Relaxed structures from a DFT study of B in place of Al paired with Sc in place of Al at the 180° domain wall on (21-30) in wurtzite AlN

They can include metastable forms and reference structures, such as a clean host or a free molecule. Learned potentials proposed many of the starting structures, and made any amorphous part.

The defect with the wall at one place (Al106BN108Sc), relaxed in r2SCAN+rVV10:
216
Lattice="9.9454 0 0 0 8.2116 0 -0.0002 2.931 27.5021" pbc="T T T"
N 2.639 0.24 0.372
N 7.613 0.24 0.372
Al 4.554 0.252 0.378
Al 9.528 0.252 0.378
N 0.153 1.985 0.712
Al 2.068 1.972 0.715
N 5.125 1.984 0.711
Al 7.041 1.971 0.714
N 2.636 5.526 1.395
Al 4.556 5.528 1.403
N 7.609 5.526 1.394
Al 9.53 5.528 1.403
N 0.167 7.279 1.71
Al 2.054 7.272 1.702
N 5.139 7.279 1.708
Al 7.027 7.272 1.7
N 2.65 2.588 2.388
Al 4.541 2.587 2.383
N 7.624 2.589 2.384
Al 9.515 2.587 2.384
N 0.166 4.341 2.728
Al 2.057 4.345 2.723
N 5.138 4.341 2.727
Al 7.03 4.345 2.72
N 2.647 7.864 3.401
Al 4.544 7.866 3.405
N 7.62 7.864 3.398
Al 9.517 7.866 3.407
N 0.162 1.413 3.743
Al 2.06 1.411 3.744
N 5.134 1.414 3.74
Al 7.033 1.411 3.738
N 2.649 4.928 4.42
Al 4.545 4.928 4.422
N 7.622 4.928 4.416
Al 9.519 4.928 4.424
N 0.163 6.689 4.758
Al 2.062 6.689 4.757
N 5.135 6.689 4.755
Al 7.035 6.688 4.752
N 2.649 1.996 5.438
Al 4.547 1.997 5.435
N 7.623 1.998 5.426
Al 9.521 1.996 5.44
N 0.164 3.756 5.778
Al 2.062 3.756 5.777
N 5.136 3.756 5.774
Al 7.035 3.757 5.77
N 7.624 7.273 6.446
N 2.65 7.273 6.453
Al 4.548 7.273 6.452
Al 9.522 7.275 6.456
N 0.166 0.823 6.797
Al 2.063 0.822 6.794
N 5.135 0.822 6.788
Al 7.034 0.822 6.774
N 2.651 4.341 7.472
Al 4.549 4.342 7.469
N 7.625 4.344 7.461
Al 9.522 4.342 7.474
N 0.164 6.103 7.815
Al 2.063 6.101 7.811
N 5.14 6.102 7.807
Al 7.038 6.102 7.804
N 2.651 1.407 8.49
Al 4.548 1.409 8.484
N 7.627 1.41 8.452
Al 9.524 1.407 8.496
N 0.167 3.17 8.832
Al 2.064 3.168 8.828
N 5.139 3.167 8.822
Al 7.039 3.163 8.808
N 2.658 6.685 9.504
Al 4.553 6.687 9.503
N 7.622 6.693 9.502
Al 9.523 6.69 9.514
Al 2.068 8.442 9.846
N 5.134 8.45 9.844
Al 7.036 8.463 9.81
N 0.177 8.442 9.86
N 2.657 3.753 10.522
Al 4.552 3.751 10.518
N 7.627 3.758 10.488
Al 9.524 3.761 10.527
Al 7.035 5.496 10.84
N 0.179 5.526 10.87
Al 2.069 5.514 10.859
N 5.133 5.513 10.862
N 7.677 9.125 11.427
Al 4.538 9.022 11.547
N 2.622 9.02 11.555
Al 9.551 9.051 11.558
N 0.185 2.594 11.88
Al 2.072 2.583 11.877
N 5.136 2.578 11.875
Al 7.037 2.607 11.851
N 7.678 5.937 12.531
N 2.62 6.099 12.565
Al 4.534 6.099 12.557
Al 9.552 6.06 12.59
Al 2.002 7.86 12.928
N 5.103 7.852 12.899
Sc 7.2 7.868 12.95
N 0.043 7.895 13.055
N 2.663 3.146 13.585
Al 4.563 3.143 13.585
N 7.639 3.128 13.577
Al 9.525 3.091 13.587
N 0.187 4.858 13.933
Al 2.07 4.903 13.922
N 5.138 4.91 13.91
Al 7.033 4.876 13.918
N 2.683 8.442 14.582
Al 4.55 8.448 14.593
B 9.482 8.484 14.708
N 7.91 8.51 14.798
N 0.114 1.784 14.883
Al 2.046 1.937 14.879
N 5.192 1.96 14.899
Al 7.124 1.986 14.952
Al 9.534 5.591 15.542
N 7.625 5.543 15.571
N 2.638 5.556 15.581
Al 4.567 5.559 15.577
N 0.114 7.407 15.785
Al 2.041 7.289 15.877
N 5.192 7.282 15.906
Al 7.118 7.28 15.969
Al 0.227 2.573 16.645
N 2.14 2.588 16.64
Al 5.238 2.602 16.671
N 7.148 2.622 16.708
Al 2.728 4.318 16.994
N 4.646 4.328 16.998
Al 7.731 4.344 17.016
N 9.647 4.346 16.973
Al 0.221 7.903 17.648
N 2.14 7.871 17.662
Al 5.232 7.881 17.693
N 7.144 7.887 17.736
Al 2.738 9.619 17.974
N 4.629 9.627 17.993
Al 7.725 9.634 18.016
N 9.604 9.64 18.006
Al 0.27 4.935 18.66
N 2.156 4.935 18.671
Al 5.233 4.939 18.668
N 7.128 4.95 18.683
Al 2.738 6.697 18.994
N 4.632 6.693 19.009
Al 7.726 6.698 19.034
N 9.617 6.696 18.987
Al 0.264 10.221 19.694
N 2.16 10.214 19.68
Al 5.228 10.217 19.694
N 7.125 10.222 19.706
Al 2.748 3.761 20.025
N 4.645 3.766 20.027
Al 7.717 3.766 20.035
N 9.616 3.769 20.022
Al 0.262 7.282 20.694
N 2.157 7.279 20.697
Al 5.23 7.279 20.707
N 7.129 7.281 20.722
Al 2.744 9.039 21.038
N 4.643 9.039 21.044
N 9.617 9.041 21.041
Al 7.716 9.043 21.051
Al 0.26 4.349 21.719
N 2.158 4.346 21.718
Al 5.232 4.348 21.723
N 7.131 4.351 21.727
Al 2.745 6.107 22.055
N 4.643 6.106 22.06
Al 7.72 6.108 22.069
N 9.619 6.11 22.053
Al 0.26 9.625 22.739
N 2.159 9.624 22.735
Al 5.231 9.625 22.741
N 7.131 9.627 22.745
Al 2.748 3.174 23.071
N 4.645 3.175 23.076
Al 7.721 3.175 23.076
N 9.618 3.175 23.073
Al 0.262 6.693 23.75
N 2.159 6.689 23.751
Al 5.233 6.692 23.754
N 7.132 6.69 23.76
Al 2.749 8.448 24.088
N 4.646 8.45 24.095
Al 7.722 8.448 24.093
N 9.619 8.45 24.094
Al 0.264 3.757 24.773
N 2.155 3.761 24.766
Al 5.236 3.757 24.774
N 7.128 3.762 24.77
Al 2.751 5.516 25.111
N 4.642 5.514 25.107
Al 7.725 5.516 25.115
N 9.616 5.515 25.105
Al 0.267 9.042 25.794
N 2.154 9.035 25.785
Al 5.239 9.042 25.795
N 7.126 9.036 25.788
Al 2.736 10.785 26.092
N 4.656 10.788 26.1
Al 7.709 10.786 26.094
N 9.63 10.789 26.1
Al 0.253 6.131 26.78
N 2.168 6.118 26.782
Al 5.225 6.131 26.781
N 7.14 6.118 26.784
Al 2.738 7.85 27.117
N 4.653 7.862 27.123
Al 7.712 7.85 27.119
N 9.627 7.862 27.123

The defect with the wall at one place (Al106BN108Sc), relaxed in r2SCAN+rVV10:
216
Lattice="9.9454 0 0 0 8.2116 0 -0.0002 2.931 27.5021" pbc="T T T"
N 2.639 0.24 0.372
N 7.613 0.24 0.372
Al 4.554 0.252 0.378
Al 9.528 0.252 0.378
N 0.153 1.985 0.712
Al 2.068 1.972 0.714
N 5.125 1.984 0.711
Al 7.04 1.971 0.713
N 2.635 5.526 1.395
Al 4.556 5.529 1.403
N 7.609 5.526 1.394
Al 9.529 5.529 1.403
N 0.166 7.279 1.71
Al 2.053 7.273 1.702
N 5.139 7.279 1.709
Al 7.026 7.272 1.7
N 2.65 2.589 2.387
Al 4.54 2.588 2.382
N 7.623 2.59 2.384
Al 9.514 2.587 2.384
N 0.165 4.341 2.729
Al 2.056 4.346 2.722
N 5.137 4.341 2.727
Al 7.029 4.346 2.719
N 2.646 7.865 3.401
Al 4.543 7.867 3.405
N 7.619 7.865 3.398
Al 9.516 7.867 3.407
N 0.161 1.415 3.743
Al 2.059 1.412 3.744
N 5.133 1.415 3.74
Al 7.031 1.412 3.737
N 2.647 4.929 4.42
Al 4.544 4.929 4.422
N 7.621 4.929 4.415
Al 9.517 4.93 4.424
N 0.161 6.691 4.759
Al 2.06 6.691 4.757
N 5.133 6.69 4.755
Al 7.033 6.689 4.752
N 2.647 1.998 5.437
Al 4.545 1.998 5.434
N 7.621 2 5.425
Al 9.52 1.998 5.439
N 0.162 3.758 5.778
Al 2.06 3.758 5.777
N 5.134 3.757 5.774
Al 7.033 3.759 5.77
N 7.622 7.275 6.446
N 2.648 7.275 6.453
Al 4.546 7.275 6.451
Al 9.52 7.277 6.456
N 0.164 0.825 6.798
Al 2.061 0.824 6.794
N 5.133 0.824 6.787
Al 7.032 0.824 6.773
N 2.648 4.343 7.472
Al 4.547 4.344 7.469
N 7.623 4.346 7.461
Al 9.52 4.344 7.473
N 0.161 6.105 7.816
Al 2.061 6.103 7.811
N 5.137 6.104 7.807
Al 7.035 6.104 7.803
N 2.648 1.41 8.489
Al 4.545 1.411 8.483
N 7.624 1.413 8.45
Al 9.521 1.41 8.496
N 0.164 3.174 8.833
Al 2.061 3.171 8.829
N 5.136 3.17 8.822
Al 7.036 3.166 8.807
N 2.655 6.687 9.503
Al 4.551 6.689 9.502
N 7.619 6.696 9.501
Al 9.52 6.693 9.514
Al 2.065 8.444 9.844
N 5.13 8.452 9.841
Al 7.033 8.466 9.806
N 0.174 8.445 9.86
N 2.653 3.756 10.523
Al 4.548 3.755 10.518
N 7.623 3.762 10.488
Al 9.52 3.767 10.527
Al 7.032 5.5 10.841
N 0.175 5.532 10.873
Al 2.066 5.519 10.86
N 5.13 5.517 10.863
N 7.675 9.129 11.42
Al 4.532 9.025 11.542
N 2.618 9.022 11.552
Al 9.547 9.056 11.556
Al 7.035 2.609 11.849
N 0.181 2.597 11.878
Al 2.069 2.585 11.88
N 5.132 2.578 11.873
N 7.676 5.942 12.534
N 2.617 6.106 12.566
Al 4.533 6.102 12.56
Al 9.55 6.066 12.597
Al 2.001 7.87 12.93
N 5.099 7.859 12.896
Sc 7.195 7.875 12.944
N 0.038 7.907 13.064
N 2.654 3.142 13.586
Al 4.56 3.147 13.577
N 7.627 3.119 13.576
Al 9.522 3.095 13.58
N 0.182 4.863 13.93
Al 2.071 4.903 13.913
N 5.133 4.914 13.91
Al 7.034 4.874 13.913
N 2.678 8.448 14.581
Al 4.548 8.441 14.59
B 9.485 8.467 14.693
N 7.905 8.507 14.786
N 0.124 1.796 14.907
Al 2.03 1.948 14.922
N 5.19 1.968 14.928
Al 7.091 1.99 14.978
N 2.662 5.537 15.597
Al 4.559 5.537 15.605
N 7.641 5.519 15.596
Al 9.523 5.558 15.571
N 0.111 7.393 15.775
Al 2.044 7.285 15.867
N 5.194 7.276 15.898
Al 7.128 7.279 15.959
N 2.635 2.593 16.575
Al 4.561 2.607 16.583
N 7.626 2.634 16.63
Al 9.535 2.589 16.572
Al 2.081 4.333 16.913
N 5.128 4.344 16.93
N 0.167 4.351 16.893
Al 7.047 4.351 16.939
Al 0.228 7.901 17.637
N 2.141 7.858 17.654
Al 5.241 7.881 17.685
N 7.148 7.879 17.728
Al 2.73 9.589 18.012
N 4.647 9.606 18.019
Al 7.722 9.613 18.043
N 9.632 9.621 18.025
Al 0.253 4.939 18.689
N 2.172 4.935 18.693
Al 5.217 4.947 18.711
N 7.137 4.953 18.715
Al 2.744 6.688 18.991
N 4.632 6.698 19.008
Al 7.732 6.69 19.03
N 9.618 6.696 18.983
Al 0.27 10.216 19.692
N 2.159 10.212 19.689
Al 5.235 10.214 19.69
N 7.126 10.223 19.707
Al 2.75 3.759 20.022
N 4.641 3.757 20.033
Al 7.722 3.766 20.031
N 9.615 3.761 20.024
Al 0.265 7.283 20.693
N 2.16 7.279 20.695
Al 5.234 7.283 20.708
N 7.133 7.283 20.718
Al 2.749 9.036 21.045
N 4.646 9.04 21.048
N 9.619 9.04 21.044
Al 7.72 9.041 21.055
Al 0.263 4.346 21.721
N 2.159 4.343 21.719
Al 5.235 4.344 21.727
N 7.133 4.347 21.728
N 9.621 6.108 22.05
Al 2.746 6.105 22.053
N 4.645 6.105 22.058
Al 7.721 6.106 22.065
Al 0.261 9.623 22.741
N 2.16 9.623 22.739
Al 5.234 9.624 22.744
N 7.133 9.626 22.747
Al 2.749 3.173 23.073
N 4.646 3.173 23.078
Al 7.723 3.174 23.078
N 9.62 3.174 23.075
Al 0.263 6.691 23.748
N 2.161 6.688 23.75
Al 5.235 6.691 23.753
N 7.133 6.689 23.758
Al 2.75 8.446 24.09
N 4.647 8.448 24.096
Al 7.723 8.447 24.094
N 9.62 8.448 24.095
Al 0.265 3.756 24.774
N 2.156 3.76 24.767
Al 5.237 3.756 24.776
N 7.129 3.761 24.771
Al 2.752 5.515 25.11
N 4.643 5.514 25.107
Al 7.726 5.515 25.114
N 9.617 5.514 25.105
Al 0.268 9.041 25.795
N 2.155 9.034 25.785
Al 5.24 9.041 25.796
N 7.127 9.035 25.788
Al 2.737 10.785 26.093
N 4.657 10.787 26.101
Al 7.71 10.785 26.094
N 9.631 10.788 26.1
Al 0.253 6.131 26.779
N 2.168 6.117 26.782
Al 5.225 6.131 26.78
N 7.141 6.118 26.783
Al 2.739 7.85 27.118
Al 7.712 7.85 27.119
N 4.653 7.862 27.124
N 9.627 7.862 27.123
